Relaxed surfaces of ReOCl4Ta5Cs6F30 (P1)

Miller indices refer to the conventional cell with roughly a = 6.9 Å, b = 25.6 Å, c = 5.2 Å, alpha = 84.8°, beta = 99.5°, gamma = 89.6°. A slab's termination, or an adsorbate's site, needn't be the most stable one. Unless it was free, the lattice is the bulk crystal's, which may come from another functional.

A (010) slab (4 Cl, 6 Cs, 30 F, 1 O, 1 Re and 5 Ta atoms), relaxed in r2SCAN+rVV10 with the first 31 atoms held:
47
Lattice="5.2019 0 0 -0.9696 6.9273 0 0 0 39.8057" pbc="T T F"
F 2.394 0.902 12.149
F 1.211 5.302 13.135
Ta 1.532 0.093 13.647
Cs 3.63 3.557 13.657
F 0.874 1.806 14.164
F 3.105 0.423 14.672
F -0.291 6.207 15.146
F 1.872 4.348 16.006
F 4.66 3.193 16.505
F 1.695 1.824 17.015
Cs 4.122 0.078 17.519
Ta 1.036 3.541 17.519
F 0.377 5.259 18.022
F 2.614 3.89 18.532
F 0.201 2.734 19.031
F 2.363 0.877 19.892
F 4.169 6.66 20.365
F 1.198 5.277 20.874
Ta 1.51 0.062 21.391
Cs 3.645 3.527 21.38
F 0.861 1.781 21.903
F 3.076 0.393 22.431
F -0.322 6.181 22.888
F 1.771 4.236 23.629
F 4.621 3.095 24.257
F 1.596 1.731 24.851
Ta 1.012 3.516 25.224
Cs 4.099 0.067 25.264
F 0.4 5.269 25.676
F 2.673 3.86 26.066
F 0.253 2.889 26.856
F 1.859 4.446 8.318
F 4.681 3.17 8.791
F 1.721 1.858 9.281
Cs 4.121 0.115 9.802
Ta 1.042 3.574 9.784
F 0.337 5.282 10.293
F 2.611 3.932 10.82
F 0.226 2.769 11.32
F 4.193 6.696 12.614
Cl 2.777 1.621 28.42
Cl 2.432 5.503 28.462
Cs -0.06 3.729 29.86
Re 3.704 0.251 30.044
O 0.146 0.482 30.065
Cl 2.8 1.75 31.563
Cl 2.253 5.573 31.634

A (010) slab (4 Cl, 6 Cs, 30 F, 1 O, 1 Re and 5 Ta atoms), relaxed in r2SCAN+rVV10 with the first 31 atoms held:
47
Lattice="5.2019 0 0 -0.9696 6.9273 0 0 0 39.7918" pbc="T T F"
F -0.31 4.349 12.936
F 2.453 3.373 13.704
F 4.721 1.962 14.108
Cs 1.99 0.246 14.521
Ta 4.11 3.716 14.555
F 3.522 5.5 14.926
F 0.497 4.133 15.53
F 3.344 2.998 16.149
F 0.238 1.054 16.895
F 2.043 6.841 17.353
F 4.258 5.454 17.88
Ta 4.579 0.245 18.392
Cs 1.475 3.709 18.403
F 3.92 1.958 18.909
F 0.95 0.576 19.418
F 2.756 6.359 19.892
F -0.283 4.5 20.752
F 2.505 3.345 21.251
F 4.742 1.976 21.761
Cs 1.967 0.23 22.265
Ta 4.083 3.693 22.264
F 3.424 5.411 22.768
F 0.459 4.042 23.278
F 3.247 2.887 23.777
F 0.208 1.029 24.638
F 2.014 6.812 25.111
F 4.245 5.429 25.62
Ta 4.557 0.214 26.137
Cs 1.49 3.679 26.126
F 3.908 1.933 26.649
F 2.724 6.333 27.634
Cl 2.816 1.66 8.145
Cl 2.325 5.495 8.215
Re 3.681 0.247 9.761
O 0.123 0.474 9.791
Cs -0.119 3.781 9.897
Cl 2.719 1.714 11.278
Cl 2.303 5.584 11.403
F 0.925 0.543 27.17
F -0.287 4.509 28.461
F 2.532 3.337 28.962
F 4.815 2.004 29.489
Cs 1.989 0.242 29.978
Ta 4.099 3.708 29.997
F 3.413 5.422 30.493
F 0.454 4.122 30.994
F 3.282 2.833 31.464

A (1-31) slab (16 Cl, 24 Cs, 120 F, 4 O, 4 Re and 20 Ta atoms), relaxed in r2SCAN+rVV10 with the first 81 atoms held:
188
Lattice="9.2777 0 0 -3.0164 28.5966 0 0 0 30.7152" pbc="T T F"
F 4.899 9.256 12.261
F 7.745 8.472 12.39
F -1.261 18.945 12.723
F 5.101 14.63 12.927
F 5.5 19.754 13.124
F 8.617 6.137 13.226
F 2.202 10.299 13.18
Ta 0.849 24.807 13.232
Cs 5.498 24.847 13.222
F 2.591 15.446 13.338
Ta -2.061 20.522 13.434
Cs 2.566 20.52 13.452
Cl 7.191 3.628 13.647
F -0.307 11.117 13.559
F 2.565 25.548 13.628
Cl 4.394 0.178 13.702
Cs 1.296 1.932 13.719
F 6.055 6.86 13.686
Cs -0.327 16.204 13.658
Ta 4.312 16.204 13.658
F -0.346 21.291 13.757
Ta 1.408 11.887 13.881
Cs 6.058 11.889 13.864
F 6.033 16.962 13.978
Re 5.44 2.196 14.14
Cs 3.13 7.564 14.096
Ta 7.771 7.598 14.085
F 6.422 22.11 14.135
F 0.001 26.261 14.099
F 3.124 12.655 14.192
F 3.523 17.779 14.389
F 0.217 8.288 14.556
F 0.608 13.464 14.593
F 7.026 9.166 14.883
F 0.882 23.93 14.926
F -2.574 27.652 14.959
Cl 7.066 0.886 15.138
F 3.727 23.153 15.055
F -2.021 19.794 15.197
O 4.527 2.904 15.332
F 0.805 18.858 15.289
F 4.359 15.456 15.411
Cl 1.096 4.831 15.516
F 7.185 14.521 15.504
F 1.438 11.161 15.645
F 7.724 6.68 15.756
F 4.284 10.378 15.775
F -1.866 25.149 15.811
F 4.556 20.85 16.108
F 4.945 26.019 16.145
F 1.641 16.535 16.311
F 2.04 21.659 16.509
F 5.157 8.043 16.611
F -1.258 12.205 16.565
Ta -2.611 26.712 16.617
Cs 2.038 26.752 16.607
F -0.869 17.352 16.722
Cs -0.895 22.425 16.837
Ta 3.756 22.428 16.819
F 5.51 13.023 16.943
Cl 3.73 5.533 17.032
Ta 0.852 18.11 17.043
Cs 5.491 18.11 17.042
F -0.895 27.454 17.013
Cl 0.934 2.084 17.086
Cs 7.113 3.837 17.103
F 2.595 8.765 17.071
F 5.471 23.197 17.142
Cs 2.598 13.794 17.249
Ta 7.225 13.792 17.266
F 2.573 18.868 17.362
Re 1.979 4.101 17.524
Cs -0.33 9.47 17.481
Ta 4.311 9.503 17.47
F 2.962 24.015 17.52
F 5.818 28.167 17.483
F -0.336 14.56 17.577
F 0.062 19.684 17.774
F 6.425 15.37 17.978
F -2.579 25.835 18.311
F 0.266 25.058 18.439
F 4.491 23.756 8.167
F 1.409 19.538 8.448
Cl -1.836 28.341 8.488
F -1.487 15.202 8.645
Cl 7.447 0.585 8.7
F 4.879 10.906 8.839
F 1.913 6.759 9.117
F 5.311 21.431 9.276
F 2.345 17.14 9.401
F -0.569 12.818 9.629
F 2.693 22.32 9.581
F 2.672 4.264 9.82
F 5.784 8.509 9.819
F -0.269 17.963 9.831
Cs -0.247 22.866 9.94
Ta 4.435 23.014 9.892
F 6.097 13.648 10.044
Ta 1.47 18.67 10.118
F 3.176 9.35 10.209
Cs 6.067 18.619 10.158
Cs 1.34 28.318 10.158
Re 9.144 0.415 10.269
F 0.092 5.194 10.318
Ta -1.442 14.359 10.327
F 6.168 23.761 10.294
Cs 3.156 14.317 10.379
Ta 4.913 10.056 10.516
F 3.187 19.432 10.509
Cs 0.261 9.99 10.567
F 3.694 24.619 10.611
O 0.309 1.958 10.681
Ta 1.878 5.733 10.698
F 0.279 15.119 10.716
Cs 6.485 5.714 10.818
F 6.632 10.802 10.923
F 0.695 20.241 10.918
F 7.059 15.933 11.113
F 3.635 6.327 11.23
F 4.138 11.62 11.319
F 0.879 25.694 11.534
F 1.237 7.301 11.62
Cl -1.799 27.607 11.555
F -2.076 21.23 11.657
F 4.414 22.283 11.671
Cl 4.461 28.367 11.759
F 4.281 16.933 11.889
F 1.49 17.901 11.874
Cl 4.573 2.858 12.086
F 1.381 12.596 12.104
F -1.418 13.599 12.089
F 1.796 4.74 12.337
F 1.623 23.264 12.41
F -0.862 24.094 12.754
F 6.03 10.218 17.921
F 3.566 11.062 18.281
F 6.381 0.98 18.468
Cl 3.599 2.826 18.599
F 6.575 20.728 18.603
F 3.78 21.719 18.594
O 1.027 4.801 18.688
F 3.664 16.438 18.81
F 0.88 17.384 18.811
F 7.213 13.091 19.043
F 3.854 26.963 19.045
F 0.685 12.326 19.082
F 4.339 8.589 19.154
Cl 7.71 6.595 19.318
F 0.995 22.69 19.381
F 1.473 27.952 19.455
F -1.904 18.397 19.572
F 4.448 14.105 19.78
F -1.49 23.519 19.764
F 1.594 10.028 19.919
Cs 1.662 0.096 19.962
F 4.873 19.209 19.966
Ta 3.229 28.492 20.043
Cs 4.896 24.339 20.148
F 1.962 14.946 20.203
Ta 0.228 24.262 20.184
Cs 1.996 20.021 20.325
Cl 7.884 3.6 20.44
F -0.965 10.648 20.367
Ta 6.593 19.966 20.364
F 8.043 0.339 20.477
Cs 4.509 5.709 20.528
Cl 1.331 7.168 20.521
Cs -0.92 15.72 20.539
F 1.976 24.932 20.502
Ta 3.688 15.688 20.576
F -0.947 20.676 20.655
Ta 0.728 11.466 20.803
Cs 5.369 11.487 20.757
F 5.434 16.392 20.835
F -0.632 25.818 20.869
F 5.457 1.333 20.977
Re -0.275 5.568 21.004
F 5.718 21.503 21.067
F 2.432 12.222 21.185
F 2.835 17.23 21.29
F -0.216 12.966 21.528
F 3.152 27.394 21.575
Cl 1.479 4.186 21.677
F 0.239 23.41 21.861
F 6.635 19.112 22.04
F 3.77 14.836 22.252
O 8.282 6.07 22.399
F 0.719 10.575 22.456

A (13-1) slab (12 Cl, 18 Cs, 90 F, 3 O, 3 Re and 15 Ta atoms), relaxed in r2SCAN+rVV10 with the first 53 atoms held:
141
Lattice="8.1179 0 0 1.7364 29.5263 0 0 0 27.5705" pbc="T T F"
F 3.568 29.459 11.589
F 5.156 5.888 11.74
Cl 3.242 24.081 11.81
F 2.011 20.872 11.936
F 4.68 16.494 12.081
Cl 8.34 27.842 12.074
F 8.022 22.467 12.245
F 7.396 12.025 12.283
F 1.996 7.58 12.484
F 2.413 17.934 12.51
F 5.15 13.501 12.726
F 4.812 3.045 12.775
F 7.857 9.027 12.928
F 7.763 19.834 12.948
F 2.584 4.695 13.092
F 2.451 15.346 13.141
F 5.155 10.902 13.344
Cs 4.906 21.291 13.364
Ta 8.952 21.261 13.391
F 2.438 2.119 13.596
F 7.897 6.423 13.564
Ta 3.552 16.84 13.579
Cs 7.622 16.839 13.598
Cs 3.18 27.09 13.711
Cl 5.981 29.046 13.723
Cs 2.215 12.381 13.784
Ta 6.274 12.381 13.784
Cl 8.26 25.265 13.837
Ta 0.878 7.924 13.989
Cs 4.927 7.924 13.97
F 4.651 18.341 14.003
F 1.993 22.636 13.984
Ta 3.595 3.5 14.182
Cs 7.647 3.471 14.201
F 7.394 13.861 14.223
Re 7.57 27.441 14.22
F 1.98 9.417 14.426
F 1.844 20.061 14.477
F 4.779 4.934 14.62
F 4.692 15.737 14.639
F 7.398 11.262 14.842
F 7.733 21.714 14.797
F 2.018 6.828 15.057
F 2.434 17.183 15.084
F 4.543 2.314 15.335
F 5.152 12.738 15.284
O 8.631 28.153 15.28
F 7.868 8.269 15.487
F 2.417 3.893 15.634
Cl 5.954 26.462 15.556
F 4.723 23.253 15.683
F 7.392 18.875 15.827
F 2.616 24.848 15.991
F 7.4 18.592 8.153
F 2.031 14.151 8.366
F 5.067 19.995 8.548
F 4.733 9.691 8.56
Cl 5.852 25.994 8.615
F 7.453 5.297 8.765
F 7.817 15.531 8.769
F 2.39 11.058 8.963
F 2.223 0.663 9.063
F 5.08 6.58 9.18
F 5.113 17.434 9.193
F 8.179 2.412 9.306
F 7.862 12.955 9.376
F 2.462 8.487 9.585
Ta 6.236 18.936 9.604
Cs 2.163 18.87 9.677
F 5.234 4.007 9.813
Ta 0.851 14.448 9.815
F 9.584 29.366 9.765
Cs 4.917 14.471 9.862
Cl 5.507 23.128 9.941
Ta 3.558 9.994 10.011
Cl 3.159 26.689 9.983
Cs 7.622 10.009 10.059
F 7.345 20.418 10.051
Cs 2.208 5.52 10.23
Ta 6.282 5.554 10.227
Cs 8.536 24.636 10.213
F 1.931 15.973 10.261
Ta 0.957 1.147 10.393
F 4.631 11.523 10.449
Cs 4.993 1.085 10.481
Re 4.842 25.243 10.57
F 7.326 7.099 10.672
F 7.323 17.818 10.714
F 2.177 2.551 10.885
F 1.977 13.354 10.905
F 4.693 8.909 11.103
F 5.09 19.324 11.099
F 7.441 4.495 11.321
F 7.851 14.801 11.33
F 2.439 10.345 11.527
F 7.872 1.562 11.831
O 5.78 25.892 11.782
Cl 1.16 0.668 15.757
F 1.983 14.423 16.033
F 4.671 9.977 16.225
F 5.107 20.264 16.22
F 7.409 5.449 16.475
F 7.853 15.865 16.455
F 2.326 22.2 16.641
F 2.42 11.402 16.653
F 5.217 7.017 16.844
F 5.222 17.671 16.896
F 7.904 13.252 17.113
Ta 3.524 23.618 17.146
Cs 7.609 23.699 17.095
Cs 4.152 0.04 17.286
F 2.494 8.78 17.315
Ta 6.261 19.22 17.335
Cs 2.219 19.244 17.351
Cl 6.968 1.846 17.479
F 5.117 4.428 17.522
Cs 4.92 14.754 17.519
Cl 2.945 27.573 17.473
Ta 8.983 14.774 17.55
Ta 3.557 10.318 17.746
Cs 7.609 10.293 17.713
F 7.31 20.769 17.736
F 4.74 24.92 17.796
Re 0.414 0.183 17.9
Cs 2.219 5.857 17.915
Ta 6.269 5.874 17.966
F 1.964 16.282 17.973
F 4.649 11.829 18.171
F 4.459 22.345 18.191
F 7.417 7.365 18.36
F 7.461 18.202 18.391
F 2.266 24.038 18.502
F 2.031 13.713 18.6
F 4.729 9.267 18.798
F 5.083 19.486 18.788
O 1.493 0.849 18.968
F 7.42 4.823 19.042
F 7.807 15.089 18.998
Cl 8.603 28.618 19.077
F 2.376 10.622 19.192
F 5.108 6.258 19.409

A (100) slab (8 Cl, 12 Cs, 60 F, 2 O, 2 Re and 10 Ta atoms), relaxed in r2SCAN+rVV10 with the first 40 atoms held:
94
Lattice="5.2019 0 0 2.155 24.9197 0 0 0 30.3705" pbc="T T F"
F 1.386 10.888 12.586
F 1.438 3.062 12.693
F 6.685 18.515 12.744
F 0.605 5.66 12.915
F 5.846 13.411 13.06
F 5.793 20.958 13.133
Ta 2.197 4.691 13.33
Cs 4.83 8.534 13.363
Ta 2.221 12.395 13.402
Cs 4.815 16.257 13.44
Ta 2.248 20.104 13.471
Cs 3.272 24.862 13.531
F 3.858 3.846 13.668
F 3.799 11.38 13.744
F 3.837 19.127 13.882
F 2.956 6.281 14.059
F 3.03 21.72 14.115
F 3.057 13.903 14.218
F 1.585 4.228 15.08
F 2.384 9.03 15.117
F 1.563 11.881 15.116
F 2.397 16.768 15.189
Cl 3.604 1.451 15.271
F 6.863 19.723 15.253
Cl 5.636 23.206 15.36
F 0.863 7.01 16.009
F 6.097 14.751 16.082
F 5.354 9.53 16.503
F 5.383 17.287 16.58
Cs 4.314 4.629 16.808
Ta 1.726 8.502 16.826
Cs 4.337 12.374 16.865
Ta 1.748 16.246 16.905
Cs 4.361 20.118 16.928
Re 6.088 24.817 16.955
F 3.291 7.46 17.151
F 3.321 15.218 17.229
O 2.529 24.783 17.195
F 2.579 9.996 17.65
F 2.609 17.739 17.722
Cl 3.925 1.598 8.282
F 3.529 8.99 8.298
Cl 5.964 23.357 8.311
F 3.554 16.834 8.392
F 1.981 6.923 9.203
F 2.031 14.723 9.237
F 1.259 9.56 9.639
F 6.485 17.352 9.736
Re 4.504 0.008 9.863
Ta 2.79 8.476 9.948
O 3.112 24.881 9.934
Cs 5.296 4.569 9.976
Cs 5.353 12.378 10.033
Ta 2.817 16.265 10.027
Cs 5.346 20.129 10.096
F 4.344 7.432 10.376
F 4.382 15.232 10.434
F 3.657 9.979 10.785
F 3.678 17.75 10.901
Cl 3.832 1.599 11.419
F 2.778 5.05 11.537
Cl 5.907 23.392 11.452
F 2.113 8.021 11.687
F 2.878 12.883 11.672
F 2.128 15.759 11.745
F 2.848 20.556 11.705
Cl 3.052 1.513 18.359
F 1.84 12.828 18.549
Cl 5.194 23.316 18.468
F 1.821 4.838 18.553
F 1.086 7.974 18.55
F 6.295 15.737 18.627
F 1.843 20.534 18.604
F 5.503 10.835 19.393
F 5.651 18.514 19.648
F 0.392 2.904 19.707
F 4.778 5.491 19.757
F 4.797 13.356 19.868
F 4.792 20.952 20.01
Cs 3.849 8.42 20.196
Ta 1.155 4.552 20.342
Ta 1.159 12.316 20.271
Cs 3.808 16.212 20.271
Ta 6.452 20.101 20.389
Cs 2.654 24.839 20.406
F 2.695 11.236 20.563
F 2.824 19.07 20.679
F 2.718 3.602 20.802
F 1.893 6.219 20.907
F 1.982 21.771 20.963
F 1.947 13.86 21.058
F 5.622 11.753 21.907
F 0.392 4.259 22.033
F 5.872 19.67 22.125
